Relaxed point defects in TiLaNaO4 (Cmc21)

Each is one defect in a periodic cell, named by the atoms that it adds and removes. Nearby atoms may have rearranged, and its site needn't be the most stable one. Unless it was free, the lattice is the bulk crystal's, which may come from another functional.

O in place of one Na atom (La12Na11O49Ti12, charge +3), loosely relaxed in r2SCAN:
84
Lattice="0 0 -10.9419 8.2034 6.1025 -5.4709 8.2034 -6.1025 -5.4709" pbc="T T T"
La 13.572 -1.317 -19.181
O 13.492 1.032 -18.975
O 12.316 -2.955 -17.818
O 10.817 1.209 -16.513
La 13.529 1.33 -16.524
Na 10.889 -1.223 -16.415
Ti 10.906 3.075 -16.432
O 13.621 -0.966 -16.286
O 8.219 -0.938 -16.315
Na 8.185 4.852 -16.327
O 9.589 -3.204 -15.07
O 6.823 -3.148 -15.083
O 12.299 2.92 -15.038
O 6.886 3.119 -14.992
O 9.508 3.195 -15.001
La 8.279 -1.383 -13.914
O 10.872 -1.161 -13.862
O 5.416 -1.115 -13.894
La 13.6 -1.267 -13.804
Ti 10.943 -3.041 -13.709
Ti 5.49 -2.929 -13.714
Na 5.382 1.198 -13.667
Na 11.023 1.182 -13.656
Ti 8.214 2.81 -13.64
O 8.199 5.676 -13.557
O 8.232 1.004 -13.511
O 13.555 0.972 -13.434
O 7.841 -5.368 -13.02
O 4.08 -2.918 -12.309
O 6.835 -2.863 -12.292
O 9.577 -2.946 -12.275
O 12.335 -2.879 -12.316
O 6.898 3.292 -12.335
O 9.549 3.27 -12.344
O 8.157 -5.3 -11.691
O 5.629 1.145 -11.138
O 10.824 1.132 -11.132
Ti 8.205 -2.878 -10.953
La 2.789 1.269 -11.009
La 13.615 1.275 -10.984
Ti 5.487 2.981 -10.99
Ti 10.929 2.969 -10.992
Na 5.404 -1.19 -10.913
Na 10.992 -1.209 -10.93
Na 8.244 4.711 -10.892
La 8.2 1.275 -10.761
O 2.872 -0.976 -10.689
O 13.587 -0.979 -10.651
O 8.231 -1.082 -10.573
O 6.863 -3.433 -9.651
O 9.528 -3.449 -9.639
O 4.121 2.938 -9.61
O 12.283 2.9 -9.583
O 6.84 2.997 -9.58
O 9.556 2.976 -9.586
O 8.208 5.099 -8.501
O 5.595 -1.202 -8.399
O 10.797 -1.2 -8.394
Ti 5.514 -3.057 -8.253
Ti 10.889 -3.051 -8.263
La 2.861 -1.297 -8.241
Na 5.522 1.222 -8.189
Na 10.877 1.237 -8.194
Ti 8.203 3.322 -8.234
Na 8.2 -4.861 -8.131
O 8.193 1.01 -8.058
La 8.207 -1.3 -8.017
O 2.925 1.028 -7.993
O 6.86 -3.059 -6.854
O 9.569 -3.046 -6.838
O 4.123 -2.936 -6.843
O 6.856 3.316 -6.837
O 9.556 3.3 -6.844
O 8.214 -5.117 -5.664
O 5.565 1.207 -5.617
La 2.879 1.301 -5.571
La 8.203 1.356 -5.641
Ti 8.207 -3.345 -5.486
Na 5.535 -1.219 -5.465
Ti 5.5 3.072 -5.498
O 2.792 -0.987 -5.301
O 4.102 2.936 -4.11
La 2.797 -1.265 -2.849
O 2.841 0.982 -2.499

O in place of one Na atom (La12Na11O49Ti12, charge -1), loosely relaxed in r2SCAN:
84
Lattice="0 0 -10.9419 8.2034 6.1025 -5.4709 8.2034 -6.1025 -5.4709" pbc="T T T"
La 13.68 -1.367 -19.268
O 13.433 1.109 -19.099
O 14.734 0.575 -18.596
O 12.345 -2.985 -17.793
O 11.169 1.112 -16.704
La 13.696 1.259 -16.521
Ti 10.959 2.922 -16.457
Na 10.969 -1.218 -16.379
Na 8.209 4.915 -16.337
O 8.26 -0.978 -16.195
O 13.633 -1.02 -16.118
O 9.599 -3.171 -15.061
O 6.801 -3.086 -15.094
O 9.572 2.676 -15.091
O 6.809 2.881 -15.004
O 12.256 2.965 -14.991
O 5.452 -0.983 -13.932
O 8.454 4.819 -13.93
La 8.303 -1.311 -13.762
O 10.968 -1.14 -13.846
Ti 10.935 -3.039 -13.716
Ti 5.474 -2.758 -13.719
La 13.614 -1.277 -13.727
Ti 8.238 3.036 -13.722
Na 10.992 1.216 -13.611
Na 5.484 1.254 -13.61
O 8.156 0.938 -13.39
O 13.638 1.007 -13.433
O 9.616 -2.901 -12.269
O 12.334 -2.912 -12.309
O 4.145 -2.75 -12.27
O 6.833 -2.824 -12.315
O 9.62 3.03 -12.322
O 6.882 3.235 -12.276
O 5.569 1.11 -11.091
O 11.123 1.098 -11.078
Ti 8.189 -3.122 -10.993
La 2.674 1.276 -11.019
La 8.134 1.269 -10.986
La 13.669 1.3 -10.963
Ti 10.941 2.934 -10.96
Ti 5.468 2.968 -10.965
Na 8.182 4.914 -10.983
O 8.319 -4.949 -10.936
Na 5.47 -1.23 -10.858
Na 10.955 -1.234 -10.913
O 2.641 -0.989 -10.685
O 8.217 -0.994 -10.69
O 13.702 -1 -10.713
O 6.794 -3.199 -9.601
O 4.099 2.878 -9.585
O 9.552 2.867 -9.599
O 9.56 -3.074 -9.536
O 6.816 2.94 -9.529
O 12.262 2.999 -9.508
O 5.57 -1.107 -8.39
O 11.121 -1.119 -8.402
O 8.29 4.986 -8.399
La 2.654 -1.263 -8.265
La 8.147 -1.302 -8.272
Na 8.2 -4.872 -8.248
Ti 5.446 -2.948 -8.231
Ti 10.926 -2.942 -8.238
Na 5.42 1.206 -8.214
Na 10.893 1.209 -8.217
Ti 8.191 3.158 -8.239
O 8.21 0.983 -8.012
O 2.872 1.02 -7.949
O 6.862 -2.935 -6.859
O 9.602 3.13 -6.855
O 4.14 -2.846 -6.787
O 9.613 -2.834 -6.825
O 6.876 3.24 -6.813
O 8.266 -4.963 -5.741
O 5.592 1.096 -5.742
La 8.146 1.271 -5.595
Ti 8.201 -3.154 -5.495
Na 5.461 -1.214 -5.479
La 2.632 1.283 -5.533
Ti 5.457 2.911 -5.517
O 2.655 -0.996 -5.278
O 4.093 2.807 -4.135
La 2.661 -1.275 -2.82
O 2.667 1.003 -2.501

O in place of one Na atom (La12Na11O49Ti12, charge -3), loosely relaxed in r2SCAN:
84
Lattice="0 0 -10.9419 8.2034 6.1025 -5.4709 8.2034 -6.1025 -5.4709" pbc="T T T"
O 13.319 1.224 -19.484
La 13.876 -1.125 -19.306
O 12.319 -2.936 -17.763
O 14.875 -0.083 -17.749
O 11.162 1.059 -16.695
Ti 10.972 2.855 -16.469
La 13.751 1.122 -16.447
Na 10.954 -1.234 -16.282
O 8.234 -0.968 -16.219
O 13.372 -1.173 -15.842
O 6.83 -3.104 -15.143
O 9.6 -3.109 -15.078
O 9.602 2.626 -15.092
O 6.821 2.797 -15.027
O 12.25 3.046 -15.04
O 8.406 4.779 -14.117
O 11.049 -1.165 -13.765
O 5.701 -1.078 -13.775
Ti 10.911 -3.05 -13.713
Ti 5.452 -3.012 -13.71
La 8.123 -1.342 -13.724
Ti 8.221 2.999 -13.738
La 13.586 -1.286 -13.555
Na 10.945 1.207 -13.582
Na 5.447 1.259 -13.563
O 13.589 1.057 -13.505
O 8.233 0.939 -13.39
O 6.822 -3.098 -12.314
O 12.309 -2.981 -12.262
O 9.573 -2.911 -12.282
O 4.11 -2.829 -12.335
O 9.58 3.117 -12.343
O 6.867 3.183 -12.285
O 5.557 1.132 -11.07
O 11.121 1.191 -11.065
La 2.705 1.317 -11.091
Na 8.257 4.984 -11.081
Ti 8.197 -3.127 -10.974
Na 5.475 -1.234 -10.976
Na 10.952 -1.197 -10.963
La 8.059 1.3 -10.997
La 13.611 1.358 -10.992
Ti 10.917 3.058 -10.976
O 13.78 -0.957 -10.884
Ti 5.436 3.07 -10.937
O 2.636 -0.964 -10.787
O 8.103 -0.993 -10.802
O 8.484 -4.901 -10.688
O 6.817 -3.175 -9.58
O 9.615 -2.877 -9.559
O 9.549 2.894 -9.588
O 4.057 2.723 -9.541
O 6.821 2.969 -9.525
O 5.595 -1.08 -8.437
O 11.217 -1.006 -8.426
Na 8.29 -4.843 -8.254
Ti 5.422 -2.928 -8.264
La 8.093 -1.3 -8.306
La 2.595 -1.237 -8.339
Na 10.957 1.245 -8.294
O 8.294 4.986 -8.283
Ti 10.995 -2.772 -8.249
Na 5.369 1.203 -8.233
Ti 8.181 3.145 -8.243
O 8.208 0.979 -8.062
O 2.791 0.988 -7.904
O 6.832 -2.915 -6.864
O 4.09 -2.78 -6.859
O 9.613 -2.756 -6.874
O 6.87 3.13 -6.812
O 9.589 3.078 -6.844
O 8.362 -4.926 -5.798
O 5.546 1.041 -5.701
La 8.169 1.258 -5.609
Na 8.243 4.941 -5.561
Ti 8.21 -3.123 -5.52
La 2.65 1.305 -5.482
Ti 5.46 2.855 -5.485
Na 5.511 -1.25 -5.386
O 2.519 -0.96 -5.318
O 4.066 -2.782 -4.159
O 4.136 2.863 -4.106
La 2.661 -1.284 -2.784
O 2.713 0.994 -2.569

O in place of one Na atom (La12Na11O49Ti12, charge +2, atomic moments summing to 0.9 μB), loosely relaxed in r2SCAN:
84
Lattice="0 0 -10.9419 8.2034 6.1025 -5.4709 8.2034 -6.1025 -5.4709" pbc="T T T"
La 13.545 -1.284 -19.178
O 13.468 1.019 -18.94
O 12.312 -2.964 -17.813
O 10.799 1.215 -16.546
La 13.542 1.312 -16.549
Na 10.892 -1.216 -16.413
Ti 10.912 3.073 -16.438
O 13.605 -0.971 -16.271
O 8.208 -0.931 -16.337
Na 8.184 4.842 -16.324
O 6.817 -3.17 -15.085
O 9.582 -3.205 -15.079
O 12.292 2.915 -15.042
O 6.878 3.128 -14.999
O 9.498 3.171 -15.003
La 8.23 -1.382 -13.934
O 5.444 -1.139 -13.903
O 10.897 -1.145 -13.912
La 13.609 -1.266 -13.815
Ti 5.473 -2.978 -13.719
Ti 10.943 -2.994 -13.722
Na 5.389 1.185 -13.665
Na 11.022 1.184 -13.656
Ti 8.199 2.808 -13.643
O 8.191 0.992 -13.526
O 13.554 0.97 -13.429
O 8.311 5.684 -13.406
O 8.058 -5.301 -12.951
O 4.076 -2.878 -12.305
O 6.831 -2.872 -12.297
O 9.581 -2.892 -12.287
O 12.331 -2.865 -12.321
O 9.535 3.235 -12.342
O 6.884 3.304 -12.343
O 8.204 -5.218 -11.554
O 5.625 1.138 -11.142
O 10.809 1.125 -11.119
Ti 8.202 -2.906 -10.964
La 2.797 1.267 -10.998
La 13.608 1.263 -10.995
Ti 5.487 2.974 -10.996
Ti 10.93 2.964 -10.991
Na 5.417 -1.204 -10.918
Na 10.996 -1.216 -10.921
Na 8.241 4.735 -10.921
La 8.205 1.253 -10.752
O 2.851 -0.972 -10.65
O 13.574 -0.978 -10.653
O 8.209 -1.088 -10.576
O 6.858 -3.428 -9.643
O 9.53 -3.441 -9.635
O 4.126 2.921 -9.61
O 12.276 2.913 -9.595
O 6.846 2.982 -9.587
O 9.557 2.991 -9.584
O 8.171 5.112 -8.515
O 5.588 -1.202 -8.393
O 10.814 -1.212 -8.381
Ti 5.504 -3.051 -8.262
Ti 10.899 -3.068 -8.264
La 2.838 -1.283 -8.22
Na 5.496 1.228 -8.182
Na 10.916 1.232 -8.187
Ti 8.202 3.342 -8.238
Na 8.197 -4.862 -8.136
O 8.21 1.005 -8.067
La 8.211 -1.309 -8.046
O 2.935 1.025 -7.996
O 6.852 -3.052 -6.853
O 4.108 -2.95 -6.851
O 9.559 -3.061 -6.844
O 6.858 3.314 -6.839
O 9.552 3.339 -6.846
O 8.185 -5.133 -5.669
La 8.209 1.357 -5.661
O 5.579 1.203 -5.623
La 2.855 1.299 -5.609
Ti 8.201 -3.366 -5.489
Na 5.53 -1.223 -5.47
Ti 5.49 3.056 -5.501
O 2.775 -0.982 -5.33
O 4.091 2.916 -4.119
La 2.818 -1.267 -2.873
O 2.838 0.97 -2.491

O in place of one Na atom (La12Na11O49Ti12, charge -2, atomic moments summing to 0.9 μB), loosely relaxed in r2SCAN:
84
Lattice="0 0 -10.9419 8.2034 6.1025 -5.4709 8.2034 -6.1025 -5.4709" pbc="T T T"
O 13.416 1.137 -19.466
La 13.759 -1.185 -19.323
O 12.323 -2.954 -17.783
O 14.76 -0.284 -17.465
O 11.099 1.117 -16.579
Ti 10.924 2.961 -16.448
Na 10.957 -1.23 -16.32
La 13.597 1.247 -16.303
O 8.247 -0.97 -16.219
O 13.408 -1.102 -15.946
O 6.834 -3.1 -15.138
O 9.611 -3.107 -15.094
O 9.583 2.768 -15.082
O 6.834 2.861 -15.055
O 8.332 4.86 -14.012
O 11.068 -1.159 -13.782
Ti 5.465 -3.045 -13.698
Ti 10.91 -3.036 -13.718
La 8.127 -1.338 -13.72
O 5.685 -1.119 -13.744
Ti 8.187 3.055 -13.721
La 13.59 -1.289 -13.61
O 13.582 1.054 -13.59
Na 5.462 1.236 -13.6
Na 10.914 1.216 -13.626
O 8.254 0.952 -13.453
O 6.813 -3.164 -12.299
O 12.317 -2.992 -12.282
O 4.111 -2.889 -12.33
O 9.576 -2.909 -12.305
O 6.854 3.122 -12.318
O 9.58 3.129 -12.335
O 5.526 1.109 -11.095
O 11.114 1.179 -11.101
La 2.67 1.312 -11.097
Ti 8.199 -3.166 -10.983
Na 5.494 -1.222 -10.986
Na 10.956 -1.21 -10.987
La 8.145 1.294 -11.036
La 13.628 1.344 -11.008
Ti 5.44 2.966 -10.958
Ti 10.933 3.041 -10.978
O 13.767 -0.965 -10.895
Na 8.296 4.942 -10.943
O 2.618 -0.974 -10.806
O 8.126 -0.987 -10.838
O 8.514 -4.928 -10.737
O 6.827 -3.156 -9.584
O 4.059 -2.98 -9.568
O 9.622 -2.902 -9.58
O 4.086 2.776 -9.563
O 6.844 2.948 -9.573
O 9.572 2.89 -9.595
O 5.638 -1.035 -8.434
O 11.19 -1.025 -8.407
Na 8.244 -4.856 -8.268
Ti 10.975 -2.82 -8.252
La 8.142 -1.286 -8.319
La 2.557 -1.223 -8.31
Ti 8.185 3.134 -8.254
O 8.293 4.975 -8.321
Ti 5.434 -2.843 -8.238
Na 5.381 1.22 -8.205
Na 10.977 1.258 -8.248
O 8.245 0.987 -8.05
O 2.808 1.001 -7.944
O 6.833 -2.907 -6.869
O 4.104 -2.764 -6.858
O 9.612 -2.78 -6.88
O 9.587 3.103 -6.857
O 6.862 3.126 -6.846
O 8.338 -4.926 -5.796
O 5.562 1.043 -5.668
La 8.206 1.263 -5.585
Ti 8.203 -3.114 -5.518
La 2.68 1.31 -5.492
Ti 5.471 2.859 -5.506
Na 8.197 4.932 -5.527
Na 5.512 -1.254 -5.363
O 2.581 -0.966 -5.303
O 4.08 -2.861 -4.142
O 4.151 2.891 -4.111
La 2.678 -1.279 -2.796
O 2.715 1.008 -2.586

O in place of one La atom (La11Na12O49Ti12, charge +1, atomic moments summing to 1.7 μB), loosely relaxed in r2SCAN:
84
Lattice="0 0 -10.9419 8.2034 6.1025 -5.4709 8.2034 -6.1025 -5.4709" pbc="T T T"
La 13.572 -1.331 -19.173
O 13.426 1.006 -18.901
O 12.321 -2.955 -17.808
O 11.079 1.136 -16.537
Na 11.021 -1.228 -16.363
Ti 10.919 2.978 -16.438
Na 8.281 4.804 -16.416
Ti 8.171 -2.96 -16.264
O 13.692 -1.056 -16.178
La 8.078 1.182 -16.197
La 13.627 1.259 -16.218
O 9.499 2.985 -15.17
O 6.753 -3.451 -15.094
O 9.581 -3.153 -15.032
O 12.257 3.01 -14.976
O 6.725 3.101 -14.953
O 11.266 -1.094 -13.852
Ti 5.326 -3.311 -13.752
La 13.764 -1.373 -13.772
O 5.853 -1.047 -13.844
O 8.339 5.073 -13.848
Ti 10.894 -2.832 -13.686
Na 10.848 1.166 -13.742
Na 5.436 1.325 -13.717
Ti 8.163 3.211 -13.701
Na 8.378 -4.802 -13.648
O 13.766 0.962 -13.635
O 8.14 1.213 -13.649
O 6.855 -1.147 -12.957
O 6.969 -2.49 -12.567
O 9.602 3.091 -12.371
O 4.31 -2.798 -12.261
O 6.869 3.311 -12.271
O 9.77 -2.967 -12.152
O 7.736 -4.717 -11.432
La 8.122 1.105 -11.319
O 5.607 1.081 -11.245
La 13.609 1.273 -11.229
O 11.142 1.104 -11.135
Ti 5.474 2.919 -10.95
Ti 10.874 2.925 -11.012
Na 8.17 4.923 -10.968
Ti 8.311 -3.027 -10.916
Na 10.955 -1.199 -10.905
La 2.732 1.278 -10.945
Na 5.285 -1.191 -10.757
O 2.738 -1.002 -10.755
O 13.64 -1 -10.784
O 8.398 -1.053 -10.556
O 6.776 -2.992 -9.658
O 9.525 2.718 -9.652
O 12.215 -3.051 -9.622
O 4.103 2.852 -9.619
O 9.494 -3.497 -9.533
O 6.806 2.793 -9.514
O 8.291 4.882 -8.416
La 2.659 -1.282 -8.272
O 5.481 -1.006 -8.285
Ti 10.918 -3.131 -8.234
Ti 5.477 -2.82 -8.229
O 10.732 -1.249 -8.224
Na 5.399 1.265 -8.154
Ti 8.219 2.905 -8.25
Na 8.066 -4.859 -8.131
La 8.237 -1.272 -8.146
Na 10.766 1.116 -8.055
O 2.744 0.978 -8.019
O 8.221 1.002 -7.777
O 9.726 3.112 -6.957
O 6.826 -3.018 -6.861
O 4.234 3.072 -6.92
O 9.507 -3.21 -6.797
O 4.13 -2.877 -6.799
O 6.958 3.162 -6.726
O 8.366 -5.008 -5.737
Na 5.457 -1.243 -5.58
O 8.182 -1.118 -5.576
La 2.904 1.282 -5.615
Ti 5.503 3.063 -5.524
O 5.501 1.128 -5.438
O 2.584 -1.001 -5.31
O 4.07 -2.973 -4.056
La 2.517 -1.28 -2.844
O 2.93 0.97 -2.533

O in place of one La atom (La11Na12O49Ti12, charge -1, atomic moments summing to 1.7 μB), loosely relaxed in r2SCAN:
84
Lattice="0 0 -10.9419 8.2034 6.1025 -5.4709 8.2034 -6.1025 -5.4709" pbc="T T T"
La 13.574 -1.308 -19.158
O 13.742 0.977 -18.961
O 10.806 1.083 -16.659
La 13.828 1.285 -16.566
Na 10.982 -1.217 -16.436
Ti 10.964 2.894 -16.433
Na 8.206 4.905 -16.376
Ti 8.208 -2.933 -16.319
O 13.721 -1.023 -16.324
O 6.782 -3.051 -15.074
O 9.618 -3.054 -15.062
O 12.318 2.785 -15.056
O 6.857 2.754 -14.978
O 9.546 2.825 -14.997
O 7.825 -0.364 -13.999
O 5.126 -1.048 -13.901
O 11.275 -1.036 -13.915
O 8.141 5.061 -13.888
La 13.69 -1.293 -13.776
Na 8.219 -4.776 -13.702
Ti 5.508 -2.803 -13.701
Ti 10.899 -2.781 -13.702
Ti 8.202 3.302 -13.705
Na 5.319 1.22 -13.611
Na 11.101 1.221 -13.603
O 8.553 0.475 -13.441
O 13.737 0.961 -13.409
O 4.079 -2.974 -12.316
O 12.338 -2.965 -12.328
O 6.744 -2.834 -12.251
O 4.133 3.018 -12.309
O 6.898 3.029 -12.312
O 12.294 3.018 -12.294
O 9.542 3.117 -12.326
O 9.674 -2.822 -12.244
O 8.21 -4.873 -11.208
Ti 8.209 -2.933 -11.063
O 10.744 1.057 -11.051
O 5.629 1.035 -11.04
Ti 5.451 2.861 -10.951
Ti 10.959 2.884 -10.953
La 2.571 1.27 -10.923
La 13.842 1.268 -10.924
Na 8.203 4.871 -10.909
Na 5.435 -1.248 -10.843
Na 10.986 -1.237 -10.843
La 8.209 1.27 -10.749
O 2.73 -1.037 -10.64
O 8.196 -1.018 -10.551
O 13.684 -1.038 -10.63
O 6.85 -3.183 -9.557
O 9.559 -3.179 -9.554
O 12.293 2.839 -9.571
O 4.106 2.855 -9.58
O 6.827 2.972 -9.534
O 9.567 2.989 -9.546
O 8.191 5.058 -8.393
O 5.345 -1.192 -8.322
O 11.054 -1.186 -8.324
Ti 5.518 -3.074 -8.221
Ti 10.901 -3.069 -8.222
La 2.855 -1.316 -8.224
La 8.217 -1.349 -8.175
Na 5.407 1.209 -8.182
Na 11.001 1.217 -8.167
Ti 8.204 3.232 -8.197
Na 8.218 -4.826 -8.101
O 8.204 1.014 -8.111
O 2.651 0.957 -8.018
O 6.835 -2.999 -6.834
O 9.589 -2.992 -6.822
O 6.875 3.228 -6.787
O 9.545 3.229 -6.807
O 8.211 -1.008 -5.712
O 5.579 1.079 -5.742
La 2.588 1.284 -5.63
La 8.207 1.287 -5.648
O 8.204 -4.919 -5.496
Na 5.429 -1.222 -5.493
Ti 5.446 2.888 -5.489
O 2.721 -1.018 -5.352
O 4.084 2.783 -4.122
La 2.721 -1.29 -2.826
O 2.657 0.964 -2.464

O in place of one La atom (La11Na12O49Ti12, charge -3), loosely relaxed in r2SCAN:
84
Lattice="0 0 -10.9419 8.2034 6.1025 -5.4709 8.2034 -6.1025 -5.4709" pbc="T T T"
La 13.613 -1.319 -19.185
O 13.691 0.951 -18.891
O 12.305 -3.001 -17.759
O 12.248 3 -17.798
La 13.841 1.277 -16.493
Na 10.988 -1.242 -16.384
O 10.726 1.092 -16.419
Ti 10.926 2.921 -16.427
Ti 8.217 -3.006 -16.297
O 13.745 -1.041 -16.25
La 8.167 1.119 -16.167
O 6.797 -3.168 -15.052
O 9.65 -3.135 -15.079
O 12.351 2.834 -15.06
O 6.86 2.976 -15.025
O 9.61 3.256 -15.024
O 5.057 -1.177 -13.895
O 11.319 -1.124 -13.919
La 13.794 -1.351 -13.789
O 7.977 5.178 -13.819
Na 8.228 -4.74 -13.652
Ti 5.475 -2.905 -13.7
Ti 10.932 -2.855 -13.698
Na 5.344 1.116 -13.709
Na 11.091 1.122 -13.729
O 8.704 1.249 -13.721
Ti 8.23 3.412 -13.704
O 7.546 0.316 -13.646
O 13.761 0.948 -13.478
O 9.656 -2.839 -12.261
O 6.879 3.102 -12.334
O 9.57 3.389 -12.296
O 6.732 -2.888 -12.239
La 8.163 1.085 -11.39
O 10.713 1.045 -11.292
O 5.535 1.016 -11.207
O 8.226 -4.902 -11.14
Ti 8.21 -2.928 -11.064
La 2.652 1.269 -11.003
La 13.822 1.259 -10.991
Ti 5.484 2.822 -10.966
Ti 10.919 2.837 -10.983
Na 5.377 -1.263 -10.915
Na 11.026 -1.238 -10.878
Na 8.196 4.821 -10.856
O 2.915 -0.978 -10.765
O 13.598 -1.011 -10.71
O 8.169 -1.033 -10.537
O 9.568 -3.137 -9.567
O 12.3 2.707 -9.621
O 4.148 2.773 -9.57
O 6.861 2.775 -9.582
O 6.875 -3.182 -9.543
O 9.602 2.825 -9.546
O 8.174 4.899 -8.416
La 2.925 -1.291 -8.259
O 5.42 -1.16 -8.312
O 10.99 -1.128 -8.323
Ti 5.536 -3.07 -8.229
Ti 10.899 -3.008 -8.23
Ti 8.219 2.938 -8.218
Na 8.228 -4.861 -8.13
La 8.198 -1.287 -8.14
Na 5.476 1.216 -8.097
Na 10.979 1.211 -8.097
O 2.668 0.958 -7.962
O 8.206 1.001 -7.814
O 4.104 -3.052 -6.84
O 6.833 -3.021 -6.829
O 9.577 -3 -6.844
O 4.129 3.065 -6.836
O 6.828 3.176 -6.819
O 9.563 3.204 -6.803
O 8.216 -4.98 -5.571
O 8.198 -1.095 -5.63
O 5.58 1.065 -5.578
La 2.601 1.284 -5.548
Ti 5.476 2.901 -5.484
Na 8.192 4.816 -5.499
Na 5.379 -1.262 -5.407
O 2.793 -0.997 -5.239
O 4.092 2.847 -4.093
La 2.647 -1.332 -2.825
O 2.651 0.973 -2.535

O in place of one La atom (La11Na12O49Ti12, charge -5), loosely relaxed in r2SCAN:
84
Lattice="0 0 -10.9419 8.2034 6.1025 -5.4709 8.2034 -6.1025 -5.4709" pbc="T T T"
La 13.644 -1.458 -19.164
O 13.604 0.755 -19.052
La 13.608 1.322 -16.768
O 11.091 1.254 -16.688
Na 11.02 -1.2 -16.473
Ti 10.989 3.171 -16.535
O 13.76 -0.993 -16.334
La 8.235 1.257 -16.328
Na 8.125 4.921 -16.293
O 8.096 -4.905 -16.215
Ti 8.188 -2.913 -16.219
O 9.512 3.183 -15.264
O 12.191 -3.056 -15.129
O 6.705 -2.809 -15.033
O 6.736 2.88 -14.977
O 12.307 2.86 -15.006
O 9.547 -3.056 -14.911
O 11.28 -0.923 -13.902
O 8.479 1.164 -13.895
La 13.803 -1.237 -13.764
Na 10.883 1.255 -13.785
Ti 8.254 3.155 -13.751
O 7.987 4.993 -13.764
Na 8.169 -4.83 -13.654
Ti 10.907 -2.643 -13.678
Na 5.343 1.158 -13.725
Ti 5.818 -1.999 -13.501
O 13.862 0.972 -13.273
O 6.591 -0.624 -12.7
O 9.655 3.156 -12.512
O 12.438 -2.924 -12.428
O 6.93 -3.224 -12.31
O 4.315 -2.552 -12.325
O 4.193 2.976 -12.335
O 6.928 2.914 -12.225
O 12.331 2.905 -12.248
O 9.791 -2.766 -12.115
La 8.104 0.767 -11.639
O 10.578 0.866 -11.266
O 8.508 -5 -11.171
Na 8.246 4.832 -11.052
Ti 8.233 -3.117 -11.007
Ti 10.841 2.648 -11.013
Ti 5.488 2.846 -10.903
O 5.381 1.045 -10.786
La 2.666 1.312 -10.816
Na 11.078 -1.3 -10.734
O 13.601 -1.014 -10.669
La 13.784 1.337 -10.667
Na 5.473 -1.223 -10.603
O 2.846 -0.975 -10.601
O 8.143 -1.198 -10.44
O 9.344 2.932 -9.802
O 6.786 -3.378 -9.611
O 11.996 2.644 -9.594
O 9.503 -3.293 -9.413
O 6.652 2.906 -9.357
O 8.179 4.966 -8.427
Ti 8.2 3.007 -8.303
Ti 5.542 -3.207 -8.191
Ti 10.887 -3.173 -8.179
La 2.921 -1.357 -8.156
O 5.427 -1.236 -8.21
O 10.915 -1.235 -8.234
Na 5.368 1.199 -8.236
La 8.293 -1.313 -8.124
O 2.78 0.953 -8.09
Na 10.951 1.151 -8.127
Na 8.205 -4.877 -8.039
O 8.288 1.063 -7.884
O 9.769 3.216 -7.028
O 6.923 -2.967 -6.818
O 9.639 -3.075 -6.683
O 7.009 3.288 -6.688
O 5.619 1.118 -5.796
Na 5.399 -1.239 -5.71
La 2.704 1.291 -5.696
O 2.669 -1 -5.576
O 8.369 -0.999 -5.645
Ti 5.516 2.939 -5.548
O 4.03 2.813 -4.168
O 4.807 -0.865 -3.582
La 2.639 -1.322 -3.097
O 2.655 0.937 -2.399

O in place of one La atom (La11Na12O49Ti12, charge -2, atomic moments summing to 0.8 μB), loosely relaxed in r2SCAN:
84
Lattice="0 0 -10.9419 8.2034 6.1025 -5.4709 8.2034 -6.1025 -5.4709" pbc="T T T"
La 13.586 -1.308 -19.178
O 13.728 0.957 -18.925
O 12.305 -3.026 -17.769
O 12.255 3.027 -17.806
O 10.761 1.076 -16.487
La 13.846 1.27 -16.526
Na 10.968 -1.234 -16.379
La 8.212 1.222 -16.375
Ti 10.955 2.908 -16.428
Ti 8.215 -2.953 -16.297
O 13.743 -1.042 -16.267
O 6.796 -3.12 -15.057
O 9.651 -3.105 -15.085
O 12.353 2.819 -15.066
O 6.869 2.901 -15.002
O 9.59 3.084 -14.995
O 5.06 -1.145 -13.89
O 11.319 -1.101 -13.903
La 13.761 -1.341 -13.784
O 8.047 5.15 -13.845
Na 8.226 -4.732 -13.67
Ti 5.491 -2.877 -13.699
Ti 10.923 -2.834 -13.697
O 8.65 0.929 -13.683
Na 5.293 1.142 -13.664
Na 11.109 1.149 -13.692
Ti 8.215 3.4 -13.701
O 7.535 0.205 -13.504
O 13.767 0.953 -13.468
O 12.333 -3.02 -12.306
O 9.653 -2.838 -12.263
O 12.301 3.038 -12.321
O 6.88 3.064 -12.336
O 9.548 3.29 -12.3
O 6.732 -2.856 -12.237
O 8.217 -4.89 -11.159
O 5.55 1.02 -11.157
O 10.721 1.05 -11.235
Ti 8.212 -2.916 -11.071
La 8.199 1.192 -11.127
La 2.602 1.268 -10.985
La 13.858 1.253 -10.972
Ti 5.455 2.827 -10.965
Ti 10.956 2.855 -10.977
Na 5.404 -1.245 -10.902
Na 11.011 -1.233 -10.88
Na 8.2 4.858 -10.876
O 2.832 -1.014 -10.723
O 13.639 -1.026 -10.678
O 8.195 -1.011 -10.551
O 9.573 -3.151 -9.579
O 12.308 2.74 -9.615
O 4.135 2.793 -9.569
O 6.86 2.824 -9.584
O 9.582 2.842 -9.56
O 6.876 -3.173 -9.548
O 8.187 4.931 -8.42
La 2.899 -1.302 -8.252
O 5.387 -1.165 -8.324
O 11.021 -1.144 -8.326
Ti 5.537 -3.06 -8.228
Ti 10.891 -3.024 -8.231
La 8.205 -1.307 -8.169
Ti 8.212 3.031 -8.222
Na 8.225 -4.857 -8.124
Na 5.451 1.213 -8.131
Na 10.995 1.217 -8.121
O 2.65 0.952 -7.992
O 8.203 1.001 -7.927
O 6.829 -2.993 -6.82
O 9.57 -2.994 -6.847
O 6.842 3.182 -6.818
O 9.551 3.183 -6.802
O 8.217 -1.053 -5.653
O 5.585 1.06 -5.627
La 2.596 1.278 -5.583
O 8.214 -4.958 -5.535
Ti 5.468 2.882 -5.484
Na 8.194 4.842 -5.487
Na 5.41 -1.238 -5.417
O 2.762 -1.022 -5.274
O 4.097 2.823 -4.096
La 2.662 -1.325 -2.825
O 2.648 0.965 -2.522
